Relaxed structures: Pmc21 ScAlN2(010) [wurtzite (10-10)] on I-42d CuInSe2(110)

6 cells of ScAlN2(010) on 2 of CuInSe2(110), with [20-1] along [1-10]; the film is strained by +0.7% and −4.0% in the plane and +1.9% along its normal. The learned potential PET-MAD placed the film on the substrate, for up to three pairs of terminations. DFT then relaxed up to 6 Å on each side of the interface, with the rest of the substrate held and the rest of the film rigid, and the same atoms of each slab alone.

The interface (48 Al, 22 Cu, 22 In, 96 N, 48 Sc and 44 Se atoms), relaxed in r2SCAN+rVV10:
280
Lattice="4.7131 6.689 0 -9.4933 6.689 0 0 0 57.6" pbc="T T F"
Se -6.941 7.616 6.503
Se 0.162 7.616 6.503
Se -2.388 4.078 6.67
Se -4.778 10.767 6.67
In -9.012 6.515 7.375
In -1.908 6.515 7.375
Cu -6.826 9.763 7.391
Cu 0.277 9.763 7.391
Cu -6.184 6.815 8.612
Cu 0.919 6.815 8.612
Se -5.91 4.343 8.715
Se 1.193 4.343 8.715
In -1.187 3.265 8.817
In -3.577 9.954 8.817
Se -3.761 7.378 8.947
Se 3.342 7.378 8.947
Se -7.209 7.451 10.716
Se -0.106 7.451 10.716
In -4.744 3.377 10.839
In 2.359 3.377 10.839
Cu -2.399 6.683 10.823
Cu 4.705 6.683 10.823
Se -2.302 4.273 10.974
Se -4.692 10.962 10.974
Se -1.115 0.937 12.764
Se -3.506 7.626 12.764
Cu -1.195 3.345 12.888
In -5.942 6.689 12.888
In 1.161 6.689 12.888
Cu -3.585 10.034 12.888
Se 1.099 4.08 13.011
Se -1.291 10.769 13.011
Se -2.453 4.08 14.81
Se -4.843 10.769 14.81
In 0 0 14.933
Cu -4.747 3.344 14.933
Cu 2.357 3.344 14.933
In -2.39 6.689 14.933
Se -7.057 7.626 15.057
Se 0.046 7.626 15.057
Se -5.862 4.282 16.855
Se 1.241 4.282 16.855
In -1.195 3.345 16.979
Cu -5.942 6.689 16.979
Cu 1.161 6.689 16.979
In -3.585 10.034 16.979
Se -3.648 7.424 17.102
Se 3.455 7.424 17.102
Se -7.199 7.424 18.901
Se -0.096 7.424 18.901
Cu 0 0 19.025
In -4.747 3.344 19.025
In 2.357 3.344 19.025
Cu -2.39 6.689 19.025
Se -2.31 4.282 19.148
Se -4.701 10.971 19.148
Se -1.115 0.937 20.947
Se -3.506 7.626 20.947
Cu -1.195 3.345 21.07
In -5.942 6.689 21.07
In 1.161 6.689 21.07
Cu -3.585 10.034 21.07
Se 1.099 4.08 21.194
Se -1.291 10.769 21.194
Se -2.515 4.158 22.853
Se -4.898 10.753 22.937
Cu 0.018 9.825 23.008
Se -7.191 7.801 23.085
In 4.675 6.643 23.15
In -2.396 6.765 23.164
Cu 2.257 3.558 23.282
Se 0.116 7.477 23.329
Se -5.838 4.344 24.701
Cu -5.832 6.75 24.66
In -1.074 3.294 24.79
In -3.538 10.094 25.073
Se -3.684 7.503 25.31
Se 3.407 7.468 25.326
Se 1.277 4.214 25.404
Cu 1 6.679 25.552
Se -5.11 11.307 26.808
Se -2.335 4.024 26.883
Se -6.979 6.681 26.869
Se -0.467 8.164 26.874
In -6.652 9.211 27.149
In -4.99 4.279 27.151
Cu -0.226 1.086 27.41
Cu -1.262 6.066 27.536
Sc -3.835 12.408 29.14
Sc -0.778 3.689 29.197
N -4.663 4.581 29.234
Sc 2.425 4.943 29.21
Sc -5.522 6.94 29.232
Sc -2.268 8.2 29.188
Sc 0.956 8.905 29.163
N 0.156 1.197 29.255
N -6.23 9.015 29.277
N 1.711 6.845 29.443
N -3.022 10.145 29.354
N -1.424 5.672 29.456
Al -3.142 5.443 30.184
Al -7.914 8.799 30.184
Al -4.724 9.886 30.178
Al -1.579 10.955 30.247
N -2.147 2.756 30.326
N 0.986 3.918 30.27
N -6.927 6.076 30.348
Al 0.014 6.533 30.296
N -3.785 7.238 30.258
Al 3.239 7.651 30.25
N -0.6 8.357 30.35
N -5.368 11.697 30.306
N -3.012 4.993 31.991
N 3.37 7.213 32.047
N -7.735 8.346 31.985
N -4.588 9.449 31.991
Al -2.352 3.219 32.116
Al 0.818 4.323 32.113
N 0.179 6.1 32.085
Al -7.102 6.559 32.13
Al -3.939 7.669 32.087
N -1.403 10.557 32.051
Al -5.509 12.118 32.128
Al -0.768 8.783 32.151
Sc 0.081 1.445 33.133
N -0.668 3.48 33.065
N 2.501 4.581 33.067
Sc -4.681 4.787 33.134
Sc -1.542 5.879 33.124
N -5.415 6.833 33.064
Sc 1.655 7.004 33.136
N -2.268 7.931 33.066
N 0.915 9.044 33.083
Sc -6.271 9.225 33.112
Sc -3.12 10.332 33.119
N -3.835 12.381 33.08
Sc -0.726 3.655 35.22
Sc 2.428 4.769 35.22
Sc -5.472 6.999 35.22
Sc -2.319 8.114 35.22
Sc 0.834 9.229 35.22
Sc -3.912 12.573 35.22
N 0.131 1.246 35.271
N -4.616 4.59 35.271
N -1.463 5.705 35.271
N 1.691 6.82 35.271
N -6.209 9.05 35.271
N -3.056 10.164 35.271
Al -3.137 5.437 36.222
Al 0.016 6.552 36.222
Al 3.169 7.667 36.222
Al -7.884 8.782 36.222
Al -4.731 9.896 36.222
Al -1.578 11.011 36.222
N -2.181 2.758 36.338
N 0.973 3.873 36.338
N -6.927 6.103 36.338
N -3.774 7.218 36.338
N -0.621 8.332 36.338
N -5.367 11.677 36.338
N -2.98 4.989 38.023
N 0.173 6.103 38.023
N 3.327 7.218 38.023
N -7.726 8.333 38.023
N -4.573 9.448 38.023
N -1.42 10.563 38.023
Al -2.341 3.207 38.139
Al 0.812 4.322 38.139
Al -7.088 6.551 38.139
Al -3.934 7.666 38.139
Al -0.781 8.781 38.139
Al -5.528 12.126 38.139
Sc 0.07 1.424 39.142
N -0.668 3.476 39.091
N 2.485 4.591 39.091
Sc -4.676 4.768 39.142
Sc -1.523 5.883 39.142
N -5.415 6.821 39.091
Sc 1.63 6.998 39.142
N -2.262 7.935 39.091
N 0.891 9.05 39.091
Sc -6.27 9.227 39.142
Sc -3.116 10.342 39.142
N -3.855 12.395 39.091
Sc -0.726 3.655 41.245
Sc 2.428 4.769 41.245
Sc -5.472 6.999 41.245
Sc -2.319 8.114 41.245
Sc 0.834 9.229 41.245
Sc -3.912 12.573 41.245
N 0.131 1.246 41.297
N -4.616 4.59 41.297
N -1.463 5.705 41.297
N 1.691 6.82 41.297
N -6.209 9.05 41.297
N -3.056 10.164 41.297
Al -3.137 5.437 42.248
Al 0.016 6.552 42.248
Al 3.169 7.667 42.248
Al -7.884 8.782 42.248
Al -4.731 9.896 42.248
Al -1.578 11.011 42.248
N -2.181 2.758 42.364
N 0.973 3.873 42.364
N -6.927 6.103 42.364
N -3.774 7.218 42.364
N -0.621 8.332 42.364
N -5.367 11.677 42.364
N -2.98 4.989 44.049
N 0.173 6.103 44.049
N 3.327 7.218 44.049
N -7.726 8.333 44.049
N -4.573 9.448 44.049
N -1.42 10.563 44.049
Al -2.341 3.207 44.165
Al 0.812 4.322 44.165
Al -7.088 6.551 44.165
Al -3.934 7.666 44.165
Al -0.781 8.781 44.165
Al -5.528 12.126 44.165
N -0.668 3.476 45.117
N 2.485 4.591 45.117
N -5.415 6.821 45.117
N -2.262 7.935 45.117
N 0.891 9.05 45.117
N -3.855 12.395 45.117
Sc 0.07 1.424 45.168
Sc -4.676 4.768 45.168
Sc -1.523 5.883 45.168
Sc 1.63 6.998 45.168
Sc -6.27 9.227 45.168
Sc -3.116 10.342 45.168
N 0.128 1.249 47.312
Sc -0.727 3.65 47.264
N -4.619 4.593 47.312
Sc 2.426 4.765 47.264
N -1.465 5.708 47.312
N 1.688 6.823 47.312
Sc -5.474 6.994 47.264
Sc -2.321 8.109 47.264
N -6.212 9.053 47.312
Sc 0.833 9.224 47.264
N -3.059 10.168 47.312
Sc -3.914 12.569 47.264
Al -3.144 5.439 48.245
Al 0.009 6.554 48.245
Al 3.162 7.669 48.245
Al -7.891 8.783 48.245
Al -4.738 9.898 48.245
Al -1.584 11.013 48.245
N -2.185 2.76 48.365
N 0.969 3.875 48.365
N -6.931 6.105 48.365
N -3.778 7.219 48.365
N -0.625 8.334 48.365
N -5.372 11.679 48.365
N -2.979 4.986 50.057
N 0.174 6.101 50.057
N 3.327 7.216 50.057
N -7.726 8.331 50.057
N -4.572 9.446 50.057
N -1.419 10.561 50.057
Al -2.328 3.163 50.207
Al 0.826 4.278 50.207
Al -7.074 6.508 50.207
Al -3.921 7.622 50.207
Al -0.768 8.737 50.207
Al -5.515 12.082 50.207
Sc 0.066 1.436 51.11
N -0.645 3.424 51.085
N 2.508 4.539 51.085
Sc -4.681 4.781 51.11
Sc -1.528 5.896 51.11
N -5.392 6.768 51.085
Sc 1.626 7.011 51.11
N -2.239 7.883 51.085
N 0.914 8.998 51.085
Sc -6.274 9.24 51.11
Sc -3.121 10.355 51.11
N -3.832 12.343 51.085

The strained slab of Pmc21 ScAlN2(010) [wurtzite (10-10)] alone (48 Al, 96 N and 48 Sc atoms), relaxed in r2SCAN+rVV10:
192
Lattice="4.7131 6.689 0 -9.4933 6.689 0 0 0 35.84" pbc="T T F"
N 0.153 1.178 7.035
Sc -0.737 3.673 7.003
N -4.594 4.522 7.035
Sc 2.416 4.788 7.003
N -1.441 5.637 7.036
N 1.712 6.753 7.036
Sc -5.484 7.018 7.002
Sc -2.331 8.132 7.003
N -6.188 8.982 7.036
Sc 0.823 9.246 7.003
N -3.034 10.097 7.036
Sc -3.924 12.591 7.003
Al -3.129 5.394 7.906
Al 0.024 6.509 7.906
Al 3.179 7.624 7.906
Al -7.875 8.739 7.906
Al -4.722 9.853 7.906
Al -1.568 10.968 7.906
N -2.184 2.752 8.053
N 0.969 3.867 8.053
N -6.931 6.096 8.053
N -3.778 7.211 8.053
N -0.625 8.326 8.053
N -5.371 11.67 8.053
N -2.982 4.984 9.741
N 0.172 6.099 9.742
N 3.325 7.214 9.742
N -7.728 8.329 9.741
N -4.575 9.444 9.741
N -1.422 10.558 9.742
Al -2.347 3.208 9.868
Al 0.806 4.322 9.868
Al -7.094 6.552 9.868
Al -3.941 7.667 9.868
Al -0.788 8.782 9.868
Al -5.534 12.126 9.868
Sc 0.067 1.423 10.844
N -0.666 3.469 10.797
N 2.488 4.583 10.797
Sc -4.679 4.767 10.844
Sc -1.526 5.882 10.844
N -5.412 6.813 10.797
Sc 1.627 6.997 10.844
N -2.259 7.928 10.797
N 0.894 9.043 10.797
Sc -6.273 9.226 10.844
Sc -3.12 10.341 10.844
N -3.852 12.387 10.797
Sc -0.729 3.65 12.945
Sc 2.424 4.765 12.945
Sc -5.476 6.995 12.945
Sc -2.323 8.11 12.945
Sc 0.83 9.225 12.945
Sc -3.916 12.569 12.945
N 0.127 1.241 12.996
N -4.62 4.586 12.996
N -1.466 5.701 12.996
N 1.687 6.816 12.996
N -6.213 9.045 12.996
N -3.06 10.16 12.996
Al -3.141 5.433 13.948
Al 0.012 6.548 13.948
Al 3.165 7.662 13.948
Al -7.888 8.777 13.948
Al -4.734 9.892 13.948
Al -1.581 11.007 13.948
N -2.184 2.754 14.063
N 0.969 3.869 14.063
N -6.931 6.098 14.063
N -3.778 7.213 14.063
N -0.624 8.328 14.063
N -5.371 11.673 14.063
N -2.983 4.984 15.748
N 0.17 6.099 15.748
N 3.323 7.214 15.748
N -7.73 8.329 15.748
N -4.577 9.443 15.748
N -1.424 10.558 15.748
Al -2.345 3.203 15.864
Al 0.809 4.317 15.864
Al -7.091 6.547 15.864
Al -3.938 7.662 15.864
Al -0.785 8.777 15.864
Al -5.532 12.121 15.864
N -0.672 3.472 16.817
N 2.481 4.587 16.817
N -5.419 6.816 16.817
N -2.265 7.931 16.817
N 0.888 9.046 16.817
N -3.859 12.39 16.817
Sc 0.067 1.419 16.868
Sc -4.68 4.764 16.868
Sc -1.527 5.879 16.868
Sc 1.627 6.994 16.868
Sc -6.273 9.223 16.868
Sc -3.12 10.338 16.868
N 0.127 1.241 19.022
Sc -0.729 3.65 18.971
N -4.62 4.586 19.022
Sc 2.424 4.765 18.971
N -1.466 5.701 19.022
N 1.687 6.816 19.022
Sc -5.476 6.995 18.971
Sc -2.323 8.11 18.971
N -6.213 9.045 19.022
Sc 0.83 9.225 18.971
N -3.06 10.16 19.022
Sc -3.916 12.569 18.971
Al -3.141 5.433 19.974
Al 0.012 6.548 19.974
Al 3.165 7.662 19.974
Al -7.888 8.777 19.974
Al -4.734 9.892 19.974
Al -1.581 11.007 19.974
N -2.184 2.754 20.089
N 0.969 3.869 20.089
N -6.931 6.098 20.089
N -3.778 7.213 20.089
N -0.624 8.328 20.089
N -5.371 11.673 20.089
N -2.983 4.984 21.774
N 0.17 6.099 21.774
N 3.323 7.214 21.774
N -7.73 8.329 21.774
N -4.577 9.443 21.774
N -1.424 10.558 21.774
Al -2.345 3.203 21.89
Al 0.809 4.317 21.89
Al -7.091 6.547 21.89
Al -3.938 7.662 21.89
Al -0.785 8.777 21.89
Al -5.532 12.121 21.89
N -0.672 3.472 22.843
N 2.481 4.587 22.843
N -5.419 6.816 22.843
N -2.265 7.931 22.843
N 0.888 9.046 22.843
N -3.859 12.39 22.843
Sc 0.067 1.419 22.894
Sc -4.68 4.764 22.894
Sc -1.527 5.879 22.894
Sc 1.627 6.994 22.894
Sc -6.273 9.223 22.894
Sc -3.12 10.338 22.894
N 0.124 1.245 25.037
Sc -0.731 3.646 24.99
N -4.622 4.589 25.037
Sc 2.422 4.76 24.99
N -1.469 5.704 25.037
N 1.684 6.819 25.037
Sc -5.477 6.99 24.99
Sc -2.324 8.105 24.99
N -6.216 9.049 25.037
Sc 0.829 9.22 24.99
N -3.062 10.163 25.037
Sc -3.918 12.564 24.99
Al -3.148 5.435 25.97
Al 0.005 6.549 25.97
Al 3.159 7.664 25.97
Al -7.895 8.779 25.97
Al -4.741 9.894 25.97
Al -1.588 11.009 25.97
N -2.188 2.756 26.09
N 0.965 3.871 26.09
N -6.935 6.1 26.09
N -3.782 7.215 26.09
N -0.629 8.33 26.09
N -5.375 11.674 26.09
N -2.983 4.982 27.783
N 0.171 6.097 27.783
N 3.324 7.212 27.783
N -7.729 8.327 27.783
N -4.576 9.441 27.783
N -1.423 10.556 27.783
Al -2.332 3.159 27.932
Al 0.822 4.274 27.932
Al -7.078 6.503 27.932
Al -3.925 7.618 27.932
Al -0.772 8.733 27.932
Al -5.518 12.078 27.932
Sc 0.062 1.432 28.835
N -0.649 3.42 28.811
N 2.504 4.534 28.811
Sc -4.684 4.777 28.835
Sc -1.531 5.891 28.835
N -5.396 6.764 28.811
Sc 1.622 7.006 28.835
N -2.243 7.879 28.811
N 0.911 8.994 28.811
Sc -6.278 9.236 28.835
Sc -3.125 10.351 28.835
N -3.836 12.338 28.811
